Relaxed structures from a DFT study of interstitial H in amorphous In-Ga oxide (In:Ga = 1:2)

They can include metastable forms and reference structures, such as a clean host or a free molecule. Learned potentials proposed many of the starting structures, and made any amorphous part.

A periodic cell (Ga48HIn24O108, charge -1), relaxed in HSE06:
181
Lattice="12.9683 0 0 0 12.9683 0 0 0 12.9683" pbc="T T T"
O 6.67 12.511 0.115
O 8.131 2.156 0.224
O 6.857 4.8 0.273
In 8.636 5.968 0.271
O 10.321 7.223 0.454
O 3.6 11.273 0.55
In 10.673 3.324 0.705
In 3.782 5.869 0.742
Ga 1.336 11.719 0.736
Ga 4.92 12.545 0.728
Ga 4.378 2.514 0.81
O 12.162 5.005 0.849
Ga 8.281 0.359 0.89
O 5.353 8.931 0.979
O 1.094 9.925 1.012
O 12.388 12.222 0.976
Ga 0.885 4.239 1.117
Ga 12.647 1.144 1.204
O 9.375 11.648 1.216
Ga 7.282 9.011 1.306
Ga 7.31 3.501 1.446
O 1.577 0.361 1.549
Ga 11.677 6.68 1.559
O 5.945 2.206 1.733
O 10.834 1.514 1.768
O 9.128 4.241 1.752
O 7.648 7.152 1.781
O 3.065 7.562 1.872
Ga 11.105 11.339 1.936
O 0.381 2.745 2.081
O 3.194 2.528 2.223
O 2.057 5.156 2.151
O 4.797 5.266 2.398
O 0.088 7.364 2.518
Ga 4.395 8.615 2.541
O 6.52 10.807 2.524
O 4.516 12.95 2.508
O 8.676 9.304 2.575
Ga 0.462 9.322 2.733
O 8.082 0.524 2.792
Ga 2.832 0.823 2.798
O 11.622 9.739 2.784
O 10.45 6.346 3.02
Ga 1.81 6.829 3.124
Ga 8.902 7.605 3.204
In 8.403 11.322 3.214
O 7.034 4.146 3.255
Ga 6.164 5.874 3.534
Ga 5.183 11.476 3.537
In 3.512 4.119 3.613
O 1.115 10.997 3.554
O 10.568 11.935 3.603
In 10.239 1.055 3.736
In 6.18 1.424 3.68
O 5.505 7.74 3.729
O 3.981 10.101 3.666
In 8.998 4.564 3.822
Ga 0.293 2.695 3.954
O 1.658 8.522 3.966
O 12.465 1.068 4.138
O 7.95 6.398 4.362
O 9.982 2.944 4.487
O 2.428 0.49 4.553
O 12.418 4.164 4.611
O 2.464 5.74 4.62
O 4.419 2.457 4.728
Ga 11.215 6.581 4.704
Ga 2.302 10.061 4.761
O 5.772 12.629 4.809
O 9.993 8.017 4.931
In 10.91 10.047 4.854
In 0.548 12.47 4.937
O 1.841 3.149 4.994
O 5.107 5.247 5.021
O 8.897 10.593 5.109
O 7.141 2.287 5.303
O 12.891 6.582 5.305
Ga 0.883 4.917 5.623
In 5.264 8.581 5.58
O 9.549 0.501 5.702
O 10.129 5.47 5.759
Ga 3.002 1.737 5.872
In 5.674 3.543 6.044
O 3.315 9.148 6.056
O 12.434 9.217 6.051
Ga 3.621 5.93 6.212
Ga 8.781 6.846 6.187
O 1.513 11.104 6.209
In 10.965 3.531 6.257
O 6.064 10.374 6.284
O 11.874 11.777 6.324
O 7.4 8.19 6.434
Ga 7.848 9.975 6.408
Ga 8.267 1.534 6.513
Ga 0.43 7.71 6.677
Ga 10.86 0.221 6.938
In 5.452 12.265 6.898
O 11.875 1.762 6.99
O 1.85 6.302 6.967
O 4.765 7.146 7.004
O 3.829 4.272 7.089
O 4.34 1.051 7.212
O 0.093 4.106 7.231
O 7.693 5.72 7.248
O 1.723 1.208 7.283
O 9.177 2.897 7.343
Ga 0.015 10.554 7.365
O 7.317 0.326 7.571
Ga 2.918 9.716 7.738
O 9.723 7.666 7.84
O 8.767 10.508 7.906
O 3.624 11.413 7.863
O 6.162 3.191 8.02
O 1.21 8.981 8.02
Ga 0.39 2.338 8.053
O 12.509 6.868 8.173
In 6.504 7.169 8.155
Ga 2.443 12.762 8.34
In 8.015 4.139 8.528
O 9.962 12.948 8.553
In 1.152 5.348 8.712
Ga 9.961 9.334 8.682
O 11.767 9.726 8.715
Ga 8.18 12.098 8.75
Ga 4.604 4.439 8.752
O 0.871 11.754 8.822
Ga 10.781 6.581 8.869
O 6.147 11.622 8.984
In 5.262 1.488 9.135
O 9.985 4.97 9.086
O 3.912 8.993 9.174
O 5.844 5.657 9.369
O 1.343 3.367 9.454
Ga 0.004 8.373 9.526
O 12.497 1.529 9.625
O 3.134 5.415 9.598
O 6.617 8.676 9.611
Ga 5.372 10.072 9.569
O 3.389 0.423 9.845
Ga 10.87 0.702 9.996
O 4.508 3.154 10.069
O 1.212 7.038 10.266
In 3.354 7.341 10.424
O 9.438 8.987 10.387
O 9.806 2.183 10.484
O 7.582 3.731 10.53
O 11.517 7.277 10.476
Ga 0.2 11.506 10.54
O 6.726 0.944 10.591
Ga 10.358 3.978 10.572
O 8.27 11.599 10.555
O 12.198 4.243 10.693
O 0.342 9.672 10.945
O 11.483 12.153 10.858
Ga 0.155 2.601 11.011
In 2.85 3.807 11.094
Ga 7.797 8.491 11.067
Ga 6.641 12.117 11.222
Ga 8.05 2.133 11.316
O 5.312 10.709 11.334
In 6.226 5.247 11.371
Ga 2.704 0.56 11.54
O 7.778 6.722 11.453
In 12.823 5.949 11.7
O 1.785 2.116 11.78
O 1.463 12.149 11.836
O 4.556 6.501 11.895
O 2.964 8.795 11.969
In 9.759 11.086 12.009
In 10.968 8.683 12.092
O 9.422 0.263 12.227
O 9.861 4.523 12.197
O 1.523 4.855 12.425
Ga 1.2 8.92 12.443
H 10.233 0.658 12.574
O 12.17 2.134 12.6
O 7.824 9.517 12.587
O 4.115 0.951 12.733
Ga 4.324 9.825 12.676
O 4.141 3.968 12.764
O 12.876 7.678 12.822

A periodic cell (Ga48In24O108), relaxed in r2SCAN:
180
Lattice="12.9683 0 0 0 12.9683 0 0 0 12.9683" pbc="T T T"
O 8.294 2.312 0.29
O 6.877 4.917 0.305
In 8.667 6.061 0.301
O 6.56 12.502 0.263
O 3.469 11.259 0.526
In 10.52 3.239 0.611
O 10.325 7.428 0.55
Ga 4.391 2.509 0.74
In 3.728 5.846 0.69
Ga 1.371 11.688 0.735
Ga 4.791 12.537 0.728
O 12.158 5.013 0.837
Ga 8.32 0.442 0.854
O 5.32 8.997 0.923
O 1.038 9.892 1.024
O 9.531 11.654 1.012
O 12.42 12.199 0.959
Ga 0.856 4.196 1.141
Ga 12.624 1.133 1.179
Ga 7.32 3.575 1.436
Ga 7.259 9.153 1.394
O 1.583 0.363 1.504
Ga 11.691 6.673 1.583
O 5.974 2.231 1.651
O 9.163 4.38 1.732
O 10.819 1.498 1.777
O 7.647 7.273 1.791
O 3.017 7.571 1.813
Ga 11.138 11.363 1.947
O 0.387 2.702 2.107
O 3.204 2.538 2.153
O 2.028 5.145 2.161
O 4.783 5.266 2.345
O 0.093 7.385 2.525
Ga 4.353 8.625 2.48
O 6.555 10.722 2.539
O 4.486 12.938 2.51
O 8.776 9.395 2.584
O 8.105 0.501 2.739
Ga 2.804 0.848 2.772
Ga 0.459 9.328 2.773
O 11.624 9.761 2.818
O 10.456 6.406 3.047
Ga 1.804 6.829 3.124
O 7.038 4.183 3.233
Ga 8.921 7.683 3.214
In 8.4 11.371 3.282
Ga 6.144 5.902 3.479
Ga 5.198 11.447 3.522
In 6.148 1.453 3.61
In 3.498 4.125 3.577
O 3.958 10.106 3.631
O 1.112 11.011 3.569
O 10.513 11.96 3.573
O 5.482 7.746 3.658
In 10.23 1.088 3.756
In 9.017 4.611 3.813
Ga 0.259 2.686 3.968
O 1.675 8.52 3.985
O 12.422 1.067 4.192
O 7.946 6.441 4.348
O 2.421 0.497 4.527
O 9.947 2.972 4.517
O 12.384 4.16 4.613
O 2.464 5.741 4.617
O 4.412 2.474 4.668
Ga 11.213 6.626 4.747
O 5.85 12.64 4.73
Ga 2.302 10.076 4.772
In 10.91 10.077 4.893
O 1.823 3.143 5.001
O 5.112 5.291 4.993
O 9.975 8.048 4.999
In 0.543 12.495 4.983
O 7.143 2.304 5.231
O 8.901 10.625 5.162
O 12.915 6.577 5.27
Ga 0.872 4.894 5.609
In 5.249 8.517 5.551
O 9.504 0.48 5.708
Ga 2.989 1.739 5.848
O 10.137 5.52 5.826
In 5.684 3.566 5.993
O 6.055 10.369 6.035
O 3.298 9.122 6.056
O 12.456 9.191 6.067
Ga 3.62 5.923 6.207
Ga 8.711 6.833 6.161
O 1.478 11.112 6.231
In 10.934 3.536 6.307
Ga 7.814 9.966 6.409
O 11.806 11.738 6.354
Ga 8.214 1.54 6.484
O 7.365 8.183 6.462
Ga 0.49 7.695 6.638
In 5.37 12.219 6.781
Ga 10.778 0.182 6.985
O 1.851 6.285 6.978
O 4.759 7.128 7.042
O 4.309 1.05 7.108
O 11.798 1.727 7.059
O 3.815 4.254 7.056
O 1.64 1.111 7.223
O 0.064 4.067 7.223
O 7.666 5.699 7.244
O 9.135 2.872 7.344
Ga 0.003 10.53 7.378
O 7.226 0.388 7.559
Ga 2.965 9.652 7.767
O 3.553 11.389 7.826
O 8.752 10.481 7.923
O 6.136 3.187 7.983
O 9.59 7.703 8.04
Ga 0.357 2.254 8.052
O 12.486 6.853 8.106
O 1.235 8.949 8.058
In 6.52 7.17 8.207
Ga 2.333 12.683 8.321
In 7.974 4.104 8.548
O 9.873 12.902 8.615
Ga 4.606 4.402 8.725
In 1.131 5.269 8.7
O 11.771 9.678 8.744
O 6.096 11.49 8.666
Ga 8.021 12.073 8.694
Ga 10.759 6.503 8.753
Ga 9.96 9.38 8.759
O 0.766 11.672 8.875
In 5.221 1.426 9.035
O 9.997 4.885 8.991
O 4.004 8.954 9.175
O 1.344 3.252 9.41
O 5.855 5.619 9.389
Ga 12.964 8.28 9.462
O 3.115 5.365 9.591
Ga 5.447 10.082 9.59
O 12.511 1.341 9.675
O 6.733 8.705 9.661
O 3.308 0.38 9.785
Ga 10.812 0.665 10.046
O 4.482 3.085 10.004
O 1.185 7.009 10.266
O 11.492 7.095 10.401
In 3.352 7.308 10.395
O 7.955 11.352 10.42
O 6.61 0.929 10.542
O 9.868 2.189 10.55
O 7.631 3.674 10.586
Ga 10.346 3.996 10.551
O 12.223 4.171 10.59
Ga 0.058 11.456 10.59
O 9.643 9.293 10.673
Ga 0.133 2.517 10.995
O 11.285 12.042 10.959
In 2.852 3.724 11.065
O 0.002 9.591 11.117
Ga 7.831 8.583 11.157
Ga 8.084 1.998 11.325
O 5.275 10.787 11.316
In 6.246 5.235 11.389
O 7.872 6.799 11.437
Ga 6.657 12.236 11.395
Ga 2.65 0.503 11.486
In 12.831 5.797 11.716
O 1.76 2.068 11.788
O 1.385 12.088 11.8
O 4.582 6.559 11.888
In 11.101 8.421 11.923
O 2.887 8.842 11.875
In 9.453 11.249 11.903
O 8.743 0.26 11.993
O 9.985 4.706 12.16
O 1.585 4.812 12.456
Ga 1.175 8.866 12.486
O 12.18 2.182 12.617
Ga 4.266 9.848 12.611
O 4.07 0.935 12.676
O 4.237 3.97 12.67
O 7.898 9.638 12.655
O 12.886 7.567 12.82
